Relaxed structures: P42/mnm Bi2MgO6(100) on Pca21 ZrO2(100)

1 cell of Bi2MgO6(100) on 2 of ZrO2(100), with [010] along [010]; the film is strained by +4.9% and +4.2% in the plane and −5.3% along its normal. The learned potential PET-MAD placed the film on the substrate, for up to three pairs of terminations. DFT then relaxed up to 6 Å on each side of the interface, with the rest of the substrate held and the rest of the film rigid, and the same atoms of each slab alone.

The interface (20 Bi, 10 Mg, 116 O and 28 Zr atoms), relaxed in r2SCAN+rVV10:
174
Lattice="5.0641 0 0 0 10.1708 0 0 0 56" pbc="T T F"
O 0.026 3.837 7.236
O 0.026 8.922 7.236
O 2.509 1.144 7.418
O 2.509 6.23 7.418
Zr 1.216 2.555 8.185
Zr 1.216 7.64 8.185
Zr 3.831 5.036 8.341
Zr 3.831 10.122 8.341
O 2.74 3.485 9.04
O 2.74 8.57 9.04
O 0.097 1.267 9.297
O 0.097 6.352 9.297
O 0.111 3.8 9.834
O 0.111 8.885 9.834
O 2.765 0.863 10.163
O 2.765 5.948 10.163
Zr 3.851 2.543 10.782
Zr 3.851 7.628 10.782
Zr 1.19 5.065 11.07
Zr 1.19 10.15 11.07
O 2.205 3.311 11.665
O 2.205 8.397 11.665
O 4.886 1.264 12.084
O 4.886 6.349 12.084
O 4.88 3.803 12.405
O 4.88 8.888 12.405
O 2.175 0.709 12.876
O 2.175 5.795 12.876
Zr 1.179 2.551 13.412
Zr 1.179 7.636 13.412
Zr 3.885 0.008 13.736
Zr 3.885 5.094 13.736
O 2.889 3.252 14.272
O 2.889 8.337 14.272
O 0.195 1.271 14.8
O 0.195 6.357 14.8
O 0.195 3.814 14.984
O 0.195 8.9 14.984
O 2.889 0.709 15.512
O 2.889 5.795 15.512
Zr 3.885 2.551 16.048
Zr 3.885 7.636 16.048
Zr 1.179 0.008 16.372
Zr 1.179 5.094 16.372
O 2.175 3.252 16.908
O 2.175 8.337 16.908
O 4.869 1.271 17.436
O 4.869 6.357 17.436
O 4.869 3.814 17.62
O 4.869 8.9 17.62
O 2.175 0.709 18.148
O 2.175 5.795 18.148
Zr 1.179 2.551 18.684
Zr 1.179 7.636 18.684
Zr 3.885 0.008 19.008
Zr 3.885 5.094 19.008
O 2.889 3.252 19.544
O 2.889 8.337 19.544
O 0.202 1.26 20.047
O 0.179 6.36 20.055
O 0.186 3.793 20.316
O 0.19 8.898 20.274
O 2.854 5.859 20.716
O 2.892 0.736 20.751
Zr 3.899 2.501 21.347
Zr 3.861 7.658 21.349
Zr 1.167 5.15 21.608
Zr 1.22 10.132 21.642
O 2.152 8.362 22.211
O 2.365 3.499 22.253
O 5.057 1.288 22.652
O 4.864 6.375 22.673
O 4.846 8.94 22.943
O 4.925 3.814 23.04
O 2.239 5.957 23.229
O 2.477 0.955 23.299
Zr 1.323 2.526 23.859
Zr 1.132 7.562 23.974
Zr 3.68 5.048 24.229
Zr 4.068 0.177 24.448
O 2.671 8.755 24.763
O 2.46 3.664 25.221
O 0.175 5.845 25.234
O 0.252 1.649 25.286
O 0.196 8.851 25.485
O 2.665 6.554 25.623
O 2.86 0.686 26.121
Bi 1.826 9.138 26.734
Mg 1.681 2.137 26.857
Bi 1.504 5.582 26.905
O 0.699 3.815 27.575
O 0.822 0.516 27.813
O 0.924 7.367 27.775
O 3.319 5.467 28.098
O 3.283 2.25 28.17
O 3.35 8.943 28.155
Bi 4.241 0.513 29.062
Bi 4.213 3.863 29.126
Mg 4.263 7.291 29.051
O 0.193 5.573 29.861
O 0.125 2.212 30.023
O 0.092 8.984 30.008
O 2.657 0.502 30.441
O 2.666 7.275 30.416
O 2.634 3.91 30.49
Mg 1.704 2.209 31.354
Bi 1.703 5.613 31.355
Bi 1.704 8.977 31.356
O 0.754 0.501 32.246
O 0.756 3.918 32.248
O 0.745 7.295 32.292
O 3.279 2.208 32.705
O 3.288 5.587 32.748
O 3.287 9.004 32.75
Bi 4.238 0.527 33.642
Bi 4.235 3.892 33.641
Mg 4.236 7.295 33.641
O 0.122 5.586 34.532
O 0.124 9.003 34.531
O 0.132 2.211 34.576
O 2.654 0.499 35.035
O 2.655 3.92 35.036
O 2.663 7.295 34.992
Mg 1.704 2.209 35.926
Bi 1.703 5.613 35.927
Bi 1.704 8.977 35.928
O 0.754 0.501 36.817
O 0.756 3.918 36.82
O 0.745 7.295 36.863
O 3.279 2.208 37.276
O 3.288 5.587 37.32
O 3.287 9.004 37.322
Bi 4.238 0.527 38.214
Bi 4.235 3.892 38.212
Mg 4.236 7.295 38.212
O 0.132 2.211 39.148
O 0.122 5.586 39.104
O 0.124 9.003 39.102
O 2.654 0.499 39.607
O 2.655 3.92 39.608
O 2.663 7.295 39.564
Mg 1.704 2.209 40.498
Bi 1.703 5.613 40.498
Bi 1.704 8.977 40.5
O 0.754 0.501 41.389
O 0.756 3.918 41.391
O 0.745 7.295 41.435
O 3.279 2.208 41.848
O 3.288 5.587 41.891
O 3.287 9.004 41.894
Bi 4.238 0.527 42.785
Bi 4.235 3.892 42.784
Mg 4.236 7.295 42.784
O 0.099 5.619 43.684
O 0.116 9.001 43.747
O 0.103 2.216 43.77
O 2.648 0.545 44.2
O 2.678 3.902 44.22
O 2.895 7.298 44.42
Bi 1.689 5.597 45.001
Mg 1.712 2.214 45.123
Bi 1.692 9.072 45.114
O 0.75 3.951 45.99
O 0.753 7.29 45.974
O 0.745 0.56 46.097
Mg 3.941 7.296 46.489
O 3.233 2.222 46.59
O 3.083 5.523 46.583
O 3.105 9.05 46.624
Bi 4.27 3.904 47.364
Bi 4.31 0.629 47.585
O 0.04 2.445 48.534
O 4.552 6.799 48.473
O 4.983 5.611 48.74

The strained slab of P42/mnm Bi2MgO6(100) alone (20 Bi, 10 Mg and 60 O atoms), relaxed in r2SCAN+rVV10:
90
Lattice="5.0641 0 0 0 10.1708 0 0 0 38.4" pbc="T T F"
O 0.15 8.774 7.491
O 2.53 0.697 8.041
O 2.558 7.08 7.955
Bi 1.733 9.11 8.634
Mg 1.682 2.069 9.178
Bi 1.625 5.843 9.251
O 0.777 3.931 9.505
O 0.664 0.515 9.819
O 0.738 7.456 10.019
O 3.344 2.311 10.199
O 3.183 8.981 10.244
O 3.396 5.549 10.261
Bi 4.184 0.463 11.133
Mg 4.197 7.366 11.214
Bi 4.264 3.86 11.259
O 0.259 5.567 11.935
O 0.178 2.212 12.07
O 0.045 9.004 12.168
O 2.636 0.54 12.547
O 2.643 7.289 12.534
O 2.653 3.931 12.578
Mg 1.701 2.227 13.484
Bi 1.7 5.631 13.485
Bi 1.7 8.995 13.486
O 0.75 0.52 14.375
O 0.752 3.936 14.378
O 0.742 7.314 14.421
O 3.275 2.227 14.834
O 3.284 5.606 14.878
O 3.283 9.022 14.88
Bi 4.234 0.546 15.772
Bi 4.231 3.91 15.77
Mg 4.232 7.313 15.77
O 0.128 2.229 16.706
O 0.119 5.604 16.662
O 0.12 9.021 16.66
O 2.659 7.313 17.122
O 2.651 0.517 17.165
O 2.651 3.938 17.166
Mg 1.701 2.227 18.055
Bi 1.7 5.631 18.056
Bi 1.7 8.995 18.058
O 0.75 0.52 18.947
O 0.752 3.936 18.949
O 0.742 7.314 18.993
O 3.275 2.227 19.406
O 3.284 5.606 19.449
O 3.283 9.022 19.452
Bi 4.234 0.546 20.343
Bi 4.231 3.91 20.342
Mg 4.232 7.313 20.342
O 0.119 5.604 21.233
O 0.12 9.021 21.232
O 0.128 2.229 21.277
O 2.651 0.517 21.737
O 2.651 3.938 21.737
O 2.659 7.313 21.693
Mg 1.701 2.227 22.627
Bi 1.7 5.631 22.628
Bi 1.7 8.995 22.629
O 0.75 0.52 23.518
O 0.752 3.936 23.521
O 0.742 7.314 23.564
O 3.275 2.227 23.977
O 3.284 5.606 24.021
O 3.283 9.022 24.023
Bi 4.234 0.546 24.915
Bi 4.231 3.91 24.913
Mg 4.232 7.313 24.914
O 0.095 5.637 25.814
O 0.099 2.235 25.899
O 0.112 9.019 25.877
O 2.644 0.563 26.329
O 2.674 3.92 26.349
O 2.892 7.317 26.55
Bi 1.686 5.615 27.131
Bi 1.688 9.09 27.244
Mg 1.708 2.232 27.253
O 0.746 3.969 28.119
O 0.75 7.308 28.104
O 0.742 0.579 28.227
Mg 3.937 7.314 28.619
O 3.229 2.241 28.72
O 3.08 5.541 28.713
O 3.102 9.069 28.754
Bi 4.266 3.922 29.494
Bi 4.306 0.648 29.714
O 4.548 6.817 30.603
O 0.036 2.463 30.663
O 4.979 5.63 30.869

The interface (20 Bi, 10 Mg, 116 O and 28 Zr atoms), relaxed in r2SCAN+rVV10:
174
Lattice="5.0641 0 0 0 10.1708 0 0 0 56" pbc="T T F"
O 0.026 3.837 7.376
O 0.026 8.922 7.376
O 2.509 1.144 7.558
O 2.509 6.23 7.558
Zr 1.216 2.555 8.325
Zr 1.216 7.64 8.325
Zr 3.831 5.036 8.481
Zr 3.831 10.122 8.481
O 2.74 3.485 9.18
O 2.74 8.57 9.18
O 0.097 1.267 9.437
O 0.097 6.352 9.437
O 0.111 3.8 9.974
O 0.111 8.885 9.974
O 2.765 0.863 10.303
O 2.765 5.948 10.303
Zr 3.851 2.543 10.922
Zr 3.851 7.628 10.922
Zr 1.19 5.065 11.21
Zr 1.19 10.15 11.21
O 2.205 3.311 11.805
O 2.205 8.397 11.805
O 4.886 1.264 12.223
O 4.886 6.349 12.223
O 4.88 3.803 12.545
O 4.88 8.888 12.545
O 2.175 0.709 13.016
O 2.175 5.795 13.016
Zr 1.179 2.551 13.552
Zr 1.179 7.636 13.552
Zr 3.885 0.008 13.876
Zr 3.885 5.094 13.876
O 2.889 3.252 14.412
O 2.889 8.337 14.412
O 0.195 1.271 14.94
O 0.195 6.357 14.94
O 0.195 3.814 15.124
O 0.195 8.9 15.124
O 2.889 0.709 15.652
O 2.889 5.795 15.652
Zr 3.885 2.551 16.188
Zr 3.885 7.636 16.188
Zr 1.179 0.008 16.512
Zr 1.179 5.094 16.512
O 2.175 3.252 17.048
O 2.175 8.337 17.048
O 4.869 1.271 17.576
O 4.869 6.357 17.576
O 4.869 3.814 17.76
O 4.869 8.9 17.76
O 2.175 0.709 18.288
O 2.175 5.795 18.288
Zr 1.179 2.551 18.824
Zr 1.179 7.636 18.824
Zr 3.885 0.008 19.148
Zr 3.885 5.094 19.148
O 2.889 3.252 19.684
O 2.889 8.337 19.684
O 0.174 1.275 20.209
O 0.205 6.334 20.174
O 0.185 3.788 20.39
O 0.228 8.887 20.408
O 2.858 0.756 20.875
O 2.89 5.803 20.929
Zr 3.986 7.594 21.438
Zr 3.821 2.565 21.475
Zr 1.184 0.055 21.771
Zr 1.214 4.962 21.8
O 2.032 3.099 22.423
O 2.478 8.604 22.381
O 4.752 1.205 22.798
O 0.002 6.344 22.775
O 4.668 3.818 23.045
O 0.036 8.849 23.04
O 2.289 5.605 23.498
O 2.124 0.73 23.567
Zr 1.442 7.463 23.968
Zr 0.853 2.374 24.07
Zr 3.65 9.754 24.232
Zr 4.036 5.493 24.645
O 3.376 7.617 24.579
O 4.91 0.731 25.359
O 0.182 3.877 25.451
O 0.462 6.693 25.486
O 2.176 9.175 25.742
O 2.18 2.206 25.815
O 2.773 5.302 26.232
Bi 1.317 0.468 26.93
Bi 1.533 3.844 27.04
Mg 1.448 7.144 27.124
O 0.432 8.88 27.787
O 0.547 2.128 27.969
O 0.574 5.475 27.99
O 3.029 0.391 28.253
O 3.064 7.194 28.288
O 3.054 3.746 28.467
Bi 3.957 8.885 29.226
Mg 3.983 2.069 29.279
Bi 3.99 5.498 29.284
O 4.92 0.384 30.134
O 4.924 3.787 30.182
O 4.918 7.202 30.183
O 2.395 2.073 30.611
O 2.397 5.488 30.649
O 2.369 8.886 30.608
Bi 1.443 0.407 31.536
Bi 1.443 3.771 31.537
Mg 1.444 7.174 31.535
O 0.493 5.466 32.426
O 0.495 8.883 32.429
O 0.485 2.089 32.472
O 3.027 0.381 32.929
O 3.026 3.798 32.931
O 3.018 7.173 32.885
Mg 3.976 2.089 33.822
Bi 3.977 5.492 33.823
Bi 3.975 8.857 33.822
O 4.926 0.38 34.713
O 4.927 3.797 34.711
O 4.935 7.176 34.757
O 2.402 2.089 35.173
O 2.394 5.463 35.216
O 2.394 8.885 35.217
Bi 1.443 0.407 36.108
Bi 1.443 3.771 36.109
Mg 1.444 7.174 36.107
O 0.485 2.089 37.044
O 0.493 5.466 36.998
O 0.495 8.883 37.001
O 3.027 0.381 37.501
O 3.026 3.798 37.503
O 3.018 7.173 37.457
Mg 3.976 2.089 38.393
Bi 3.977 5.492 38.395
Bi 3.975 8.857 38.393
O 4.926 0.38 39.285
O 4.927 3.797 39.283
O 4.935 7.176 39.328
O 2.402 2.089 39.745
O 2.394 5.463 39.788
O 2.394 8.885 39.788
Bi 1.443 0.407 40.679
Bi 1.443 3.771 40.681
Mg 1.444 7.174 40.678
O 0.485 2.089 41.616
O 0.493 5.466 41.57
O 0.495 8.883 41.572
O 3.018 7.173 42.029
O 3.027 0.381 42.072
O 3.026 3.798 42.075
Mg 3.976 2.089 42.965
Bi 3.977 5.492 42.966
Bi 3.975 8.857 42.965
O 4.912 0.387 43.883
O 4.913 3.79 43.883
O 4.921 7.175 43.903
O 2.389 2.09 44.313
O 2.414 5.477 44.38
O 2.414 8.873 44.382
Bi 1.44 0.41 45.245
Bi 1.441 3.77 45.248
Mg 1.451 7.174 45.237
O 0.492 5.502 46.131
O 0.494 8.849 46.135
O 0.477 2.089 46.209
O 2.897 0.381 46.731
O 2.894 3.8 46.735
O 2.915 7.174 46.739
Bi 4.056 5.476 47.541
Bi 4.056 8.878 47.541
Mg 4.067 2.091 47.581
O 4.657 0.311 48.573
O 4.659 3.87 48.572
O 4.771 7.177 48.606

The strained slab of P42/mnm Bi2MgO6(100) alone (20 Bi, 10 Mg and 60 O atoms), relaxed in r2SCAN+rVV10:
90
Lattice="5.0641 0 0 0 10.1708 0 0 0 35.84" pbc="T T F"
O 2.23 2.075 6.569
O 2.083 5.374 6.606
O 2.083 8.946 6.606
Bi 1.517 0.386 7.638
Bi 1.517 3.764 7.638
Mg 1.515 7.16 7.599
O 0.373 2.075 8.436
O 0.336 5.436 8.45
O 0.336 8.883 8.449
O 2.983 7.159 8.979
O 3.001 0.409 9.057
O 3.001 3.74 9.057
Mg 3.969 2.075 9.947
Bi 3.956 5.48 9.929
Bi 3.955 8.839 9.928
O 4.932 0.383 10.8
O 4.933 3.765 10.801
O 4.902 7.16 10.866
O 2.375 2.075 11.279
O 2.367 5.457 11.299
O 2.367 8.862 11.299
Bi 1.423 0.392 12.206
Bi 1.423 3.756 12.207
Mg 1.424 7.159 12.205
O 0.465 2.075 13.142
O 0.473 5.452 13.096
O 0.475 8.868 13.099
O 3.007 0.367 13.599
O 3.006 3.783 13.601
O 2.998 7.159 13.555
Mg 3.955 2.074 14.492
Bi 3.957 5.478 14.493
Bi 3.954 8.842 14.491
O 4.906 0.365 15.383
O 4.907 3.782 15.381
O 4.915 7.161 15.427
O 2.382 2.074 15.843
O 2.373 5.449 15.886
O 2.374 8.87 15.887
Bi 1.423 0.392 16.777
Bi 1.423 3.756 16.779
Mg 1.424 7.159 16.777
O 0.465 2.075 17.714
O 0.473 5.452 17.668
O 0.475 8.868 17.67
O 2.998 7.159 18.127
O 3.007 0.367 18.17
O 3.006 3.783 18.173
Mg 3.955 2.074 19.063
Bi 3.957 5.478 19.064
Bi 3.954 8.842 19.063
O 4.906 0.365 19.954
O 4.907 3.782 19.953
O 4.915 7.161 19.998
O 2.382 2.074 20.414
O 2.373 5.449 20.458
O 2.374 8.87 20.458
Bi 1.423 0.392 21.349
Mg 1.424 7.159 21.348
Bi 1.423 3.756 21.351
O 0.473 5.452 22.24
O 0.475 8.868 22.242
O 0.465 2.075 22.286
O 3.007 0.367 22.742
O 3.006 3.783 22.744
O 2.998 7.159 22.698
Mg 3.955 2.074 23.635
Bi 3.957 5.478 23.636
Bi 3.954 8.842 23.635
O 4.892 0.373 24.553
O 4.892 3.775 24.553
O 4.9 7.16 24.573
O 2.368 2.075 24.983
O 2.394 5.462 25.05
O 2.394 8.858 25.052
Bi 1.42 0.396 25.915
Bi 1.421 3.755 25.918
Mg 1.43 7.159 25.907
O 0.472 5.488 26.801
O 0.474 8.834 26.804
O 0.457 2.075 26.879
O 2.876 0.366 27.401
O 2.874 3.785 27.405
O 2.895 7.159 27.409
Bi 4.036 5.462 28.21
Bi 4.035 8.864 28.211
Mg 4.047 2.077 28.251
O 4.637 0.296 29.243
O 4.638 3.856 29.242
O 4.75 7.162 29.276
